Relaxed surfaces of BeCu7 (P4/mmm)

Miller indices refer to the conventional cell with roughly a = 2.5 Å, c = 13.4 Å. A slab's termination, or an adsorbate's site, needn't be the most stable one. Unless it was free, the lattice is the bulk crystal's, which may come from another functional.

A (104) slab with CO added as an adsorbate (Be15CCu105O), relaxed in RPBE with the first 72 atoms held:
122
Lattice="7.8438 0 0 0 17.3299 0 0 0 22.824" pbc="T T F"
Cu 1.307 0.36 5.841
Cu 3.922 0.36 5.841
Cu 6.537 0.36 5.841
Cu 0 2.617 5.908
Cu 2.615 2.617 5.908
Cu 5.229 2.617 5.908
Cu 1.307 4.855 5.99
Cu 3.922 4.855 5.99
Cu 6.537 4.855 5.99
Be 0 15.733 6.005
Be 2.615 15.733 6.005
Be 5.229 15.733 6.005
Cu 0 7.09 6.053
Cu 2.615 7.09 6.053
Cu 5.229 7.09 6.053
Cu 1.307 9.331 6.122
Cu 3.922 9.331 6.122
Cu 6.537 9.331 6.122
Cu 0 11.566 6.148
Cu 2.615 11.566 6.148
Cu 5.229 11.566 6.148
Cu 1.307 13.814 6.12
Cu 3.922 13.814 6.12
Cu 6.537 13.814 6.12
Cu 1.307 16.124 7.909
Cu 3.922 16.124 7.909
Cu 6.537 16.124 7.909
Cu 0 1.038 7.961
Cu 2.615 1.038 7.961
Cu 5.229 1.038 7.961
Cu 1.307 3.273 8.03
Cu 3.922 3.273 8.03
Cu 6.537 3.273 8.03
Be 0 14.191 8.02
Be 2.615 14.191 8.02
Be 5.229 14.191 8.02
Cu 0 5.515 8.107
Cu 2.615 5.515 8.107
Cu 5.229 5.515 8.107
Cu 1.307 7.759 8.167
Cu 3.922 7.759 8.167
Cu 6.537 7.759 8.167
Cu 0 10.006 8.242
Cu 2.615 10.006 8.242
Cu 5.229 10.006 8.242
Cu 1.307 12.261 8.263
Cu 3.922 12.261 8.263
Cu 6.537 12.261 8.263
Cu 1.307 14.516 9.945
Cu 3.922 14.516 9.945
Cu 6.537 14.516 9.945
Cu 0 16.782 10.034
Cu 2.615 16.782 10.034
Cu 5.229 16.782 10.034
Cu 1.307 1.689 10.089
Cu 3.922 1.689 10.089
Cu 6.537 1.689 10.089
Cu 0 3.931 10.162
Cu 2.615 3.931 10.162
Cu 5.229 3.931 10.162
Cu 1.307 6.174 10.235
Cu 3.922 6.174 10.235
Cu 6.537 6.174 10.235
Be 0 12.596 10.162
Be 2.615 12.596 10.162
Be 5.229 12.596 10.162
Cu 0 8.41 10.29
Cu 2.615 8.41 10.29
Cu 5.229 8.41 10.29
Cu 1.307 10.676 10.379
Cu 3.922 10.676 10.379
Cu 6.537 10.676 10.379
Cu 1.31 12.942 12.057
Cu 3.922 12.95 12.059
Cu 6.533 12.942 12.057
Cu 0 15.194 12.084
Cu 2.614 15.198 12.083
Cu 5.229 15.198 12.083
Cu 1.306 0.108 12.158
Cu 3.922 0.11 12.158
Cu 6.538 0.108 12.158
Cu 0 2.35 12.218
Cu 2.614 2.349 12.217
Cu 5.23 2.349 12.217
Cu 1.306 4.59 12.29
Cu 3.922 4.586 12.288
Cu 6.538 4.59 12.29
Cu 2.613 6.818 12.348
Cu 5.231 6.818 12.348
Be 0 11.016 12.311
Be 2.633 11.01 12.289
Be 5.211 11.01 12.289
Cu 0 6.83 12.364
Cu 3.922 9.053 12.373
Cu 1.295 9.086 12.472
Cu 6.549 9.086 12.472
Cu 1.33 11.393 14.174
Cu 3.922 11.413 14.207
Cu 6.514 11.393 14.174
Cu 0 13.631 14.172
Cu 2.613 13.643 14.177
Cu 5.231 13.643 14.177
Cu 1.305 15.865 14.209
Cu 3.922 15.865 14.207
Cu 6.539 15.865 14.209
Cu 0 0.771 14.276
Cu 2.614 0.771 14.274
Cu 5.23 0.771 14.274
Cu 1.307 3 14.338
Cu 3.922 2.997 14.337
Cu 6.537 3 14.338
Be 2.691 9.465 14.297
Be 5.153 9.465 14.296
Cu 0 5.23 14.412
Cu 2.618 5.226 14.411
Cu 5.226 5.226 14.411
Be 0 9.459 14.447
Cu 1.339 7.46 14.468
Cu 3.922 7.485 14.463
Cu 6.505 7.46 14.469
C 7.843 9.278 16.132
O 7.842 9.201 17.29

A (104) slab with CO added as an adsorbate (Be15CCu105O), relaxed in RPBE with the first 72 atoms held:
122
Lattice="7.8438 0 0 0 17.3299 0 0 0 22.824" pbc="T T F"
Cu 1.307 0.36 5.841
Cu 3.922 0.36 5.841
Cu 6.537 0.36 5.841
Cu 0 2.617 5.908
Cu 2.615 2.617 5.908
Cu 5.229 2.617 5.908
Cu 1.307 4.855 5.99
Cu 3.922 4.855 5.99
Cu 6.537 4.855 5.99
Be 0 15.733 6.005
Be 2.615 15.733 6.005
Be 5.229 15.733 6.005
Cu 0 7.09 6.053
Cu 2.615 7.09 6.053
Cu 5.229 7.09 6.053
Cu 1.307 9.331 6.122
Cu 3.922 9.331 6.122
Cu 6.537 9.331 6.122
Cu 0 11.566 6.148
Cu 2.615 11.566 6.148
Cu 5.229 11.566 6.148
Cu 1.307 13.814 6.12
Cu 3.922 13.814 6.12
Cu 6.537 13.814 6.12
Cu 1.307 16.124 7.909
Cu 3.922 16.124 7.909
Cu 6.537 16.124 7.909
Cu 0 1.038 7.961
Cu 2.615 1.038 7.961
Cu 5.229 1.038 7.961
Cu 1.307 3.273 8.03
Cu 3.922 3.273 8.03
Cu 6.537 3.273 8.03
Be 0 14.191 8.02
Be 2.615 14.191 8.02
Be 5.229 14.191 8.02
Cu 0 5.515 8.107
Cu 2.615 5.515 8.107
Cu 5.229 5.515 8.107
Cu 1.307 7.759 8.167
Cu 3.922 7.759 8.167
Cu 6.537 7.759 8.167
Cu 0 10.006 8.242
Cu 2.615 10.006 8.242
Cu 5.229 10.006 8.242
Cu 1.307 12.261 8.263
Cu 3.922 12.261 8.263
Cu 6.537 12.261 8.263
Cu 1.307 14.516 9.945
Cu 3.922 14.516 9.945
Cu 6.537 14.516 9.945
Cu 0 16.782 10.034
Cu 2.615 16.782 10.034
Cu 5.229 16.782 10.034
Cu 1.307 1.689 10.089
Cu 3.922 1.689 10.089
Cu 6.537 1.689 10.089
Cu 0 3.931 10.162
Cu 2.615 3.931 10.162
Cu 5.229 3.931 10.162
Cu 1.307 6.174 10.235
Cu 3.922 6.174 10.235
Cu 6.537 6.174 10.235
Be 0 12.596 10.162
Be 2.615 12.596 10.162
Be 5.229 12.596 10.162
Cu 0 8.41 10.29
Cu 2.615 8.41 10.29
Cu 5.229 8.41 10.29
Cu 1.307 10.676 10.379
Cu 3.922 10.676 10.379
Cu 6.537 10.676 10.379
Cu 1.307 12.937 12.061
Cu 3.917 12.935 12.061
Cu 6.541 12.935 12.061
Cu 0.001 15.193 12.084
Cu 2.614 15.193 12.084
Cu 5.229 15.189 12.085
Cu 1.307 0.109 12.157
Cu 3.923 0.107 12.156
Cu 6.535 0.107 12.156
Cu 2.618 2.351 12.212
Cu 5.229 2.359 12.214
Cu 7.84 2.351 12.212
Cu 1.307 4.596 12.289
Cu 3.905 4.601 12.313
Cu 6.553 4.601 12.313
Be 0.01 10.996 12.307
Be 2.605 10.996 12.307
Be 5.229 11.014 12.301
Cu 0.004 6.822 12.365
Cu 2.61 6.822 12.365
Cu 5.229 6.821 12.356
Cu 1.307 9.037 12.43
Cu 3.922 9.073 12.41
Cu 6.536 9.073 12.41
Cu 1.307 11.388 14.208
Cu 3.917 11.377 14.199
Cu 6.541 11.377 14.199
Cu 2.616 13.63 14.177
Cu 5.229 13.623 14.174
Cu 7.843 13.63 14.177
Cu 1.307 15.86 14.205
Cu 3.925 15.86 14.205
Cu 6.534 15.86 14.205
Cu 2.617 0.765 14.269
Cu 5.229 0.777 14.267
Cu 7.842 0.765 14.269
Cu 1.307 2.978 14.317
Cu 3.921 3.005 14.336
Cu 6.538 3.005 14.336
Be 0.013 9.459 14.322
Be 2.601 9.459 14.322
Be 5.229 9.474 14.316
Cu 5.229 5.245 14.415
Cu 2.622 5.243 14.487
Cu 7.836 5.243 14.487
Cu 3.941 7.523 14.468
Cu 6.518 7.523 14.468
Cu 1.307 7.509 14.577
C 1.307 5.957 15.925
O 1.307 5.878 17.103

A (104) slab with CO added as an adsorbate (Be15CCu105O), relaxed in RPBE with the first 72 atoms held:
122
Lattice="7.8438 0 0 0 17.3299 0 0 0 22.824" pbc="T T F"
Cu 1.307 0.36 5.841
Cu 3.922 0.36 5.841
Cu 6.537 0.36 5.841
Cu 0 2.617 5.908
Cu 2.615 2.617 5.908
Cu 5.229 2.617 5.908
Cu 1.307 4.855 5.99
Cu 3.922 4.855 5.99
Cu 6.537 4.855 5.99
Be 0 15.733 6.005
Be 2.615 15.733 6.005
Be 5.229 15.733 6.005
Cu 0 7.09 6.053
Cu 2.615 7.09 6.053
Cu 5.229 7.09 6.053
Cu 1.307 9.331 6.122
Cu 3.922 9.331 6.122
Cu 6.537 9.331 6.122
Cu 0 11.566 6.148
Cu 2.615 11.566 6.148
Cu 5.229 11.566 6.148
Cu 1.307 13.814 6.12
Cu 3.922 13.814 6.12
Cu 6.537 13.814 6.12
Cu 1.307 16.124 7.909
Cu 3.922 16.124 7.909
Cu 6.537 16.124 7.909
Cu 0 1.038 7.961
Cu 2.615 1.038 7.961
Cu 5.229 1.038 7.961
Cu 1.307 3.273 8.03
Cu 3.922 3.273 8.03
Cu 6.537 3.273 8.03
Be 0 14.191 8.02
Be 2.615 14.191 8.02
Be 5.229 14.191 8.02
Cu 0 5.515 8.107
Cu 2.615 5.515 8.107
Cu 5.229 5.515 8.107
Cu 1.307 7.759 8.167
Cu 3.922 7.759 8.167
Cu 6.537 7.759 8.167
Cu 0 10.006 8.242
Cu 2.615 10.006 8.242
Cu 5.229 10.006 8.242
Cu 1.307 12.261 8.263
Cu 3.922 12.261 8.263
Cu 6.537 12.261 8.263
Cu 1.307 14.516 9.945
Cu 3.922 14.516 9.945
Cu 6.537 14.516 9.945
Cu 0 16.782 10.034
Cu 2.615 16.782 10.034
Cu 5.229 16.782 10.034
Cu 1.307 1.689 10.089
Cu 3.922 1.689 10.089
Cu 6.537 1.689 10.089
Cu 0 3.931 10.162
Cu 2.615 3.931 10.162
Cu 5.229 3.931 10.162
Cu 1.307 6.174 10.235
Cu 3.922 6.174 10.235
Cu 6.537 6.174 10.235
Be 0 12.596 10.162
Be 2.615 12.596 10.162
Be 5.229 12.596 10.162
Cu 0 8.41 10.29
Cu 2.615 8.41 10.29
Cu 5.229 8.41 10.29
Cu 1.307 10.676 10.379
Cu 3.922 10.676 10.379
Cu 6.537 10.676 10.379
Cu 1.307 12.939 12.059
Cu 3.922 12.929 12.063
Cu 6.537 12.939 12.059
Cu 0 15.193 12.084
Cu 2.615 15.192 12.084
Cu 5.228 15.192 12.084
Cu 1.307 0.108 12.157
Cu 3.922 0.109 12.157
Cu 6.537 0.108 12.157
Cu 0 2.353 12.215
Cu 2.613 2.354 12.214
Cu 5.231 2.354 12.214
Cu 1.295 4.604 12.305
Cu 3.922 4.59 12.283
Cu 6.548 4.604 12.305
Cu 0 6.826 12.329
Be 0 11 12.307
Be 2.606 10.997 12.305
Be 5.238 10.997 12.306
Cu 2.603 6.825 12.384
Cu 5.24 6.825 12.384
Cu 1.302 9.047 12.429
Cu 6.542 9.047 12.429
Cu 3.922 9.07 12.404
Cu 1.311 11.399 14.203
Cu 3.922 11.376 14.198
Cu 6.533 11.398 14.204
Cu 0 13.636 14.177
Cu 2.617 13.633 14.176
Cu 5.227 13.633 14.176
Cu 1.308 15.864 14.205
Cu 3.922 15.866 14.205
Cu 6.535 15.863 14.205
Cu 0 0.77 14.271
Cu 2.613 0.773 14.269
Cu 5.231 0.773 14.269
Cu 1.307 3.002 14.333
Cu 3.922 3 14.334
Cu 6.537 3.002 14.333
Be 0.001 9.503 14.302
Be 2.609 9.462 14.318
Be 5.234 9.461 14.317
Cu 2.634 5.231 14.403
Cu 5.21 5.231 14.403
Cu 7.843 5.236 14.479
Cu 3.921 7.513 14.486
Cu 1.308 7.519 14.562
Cu 6.534 7.518 14.561
C 0 6.675 15.937
O 0 6.643 17.117
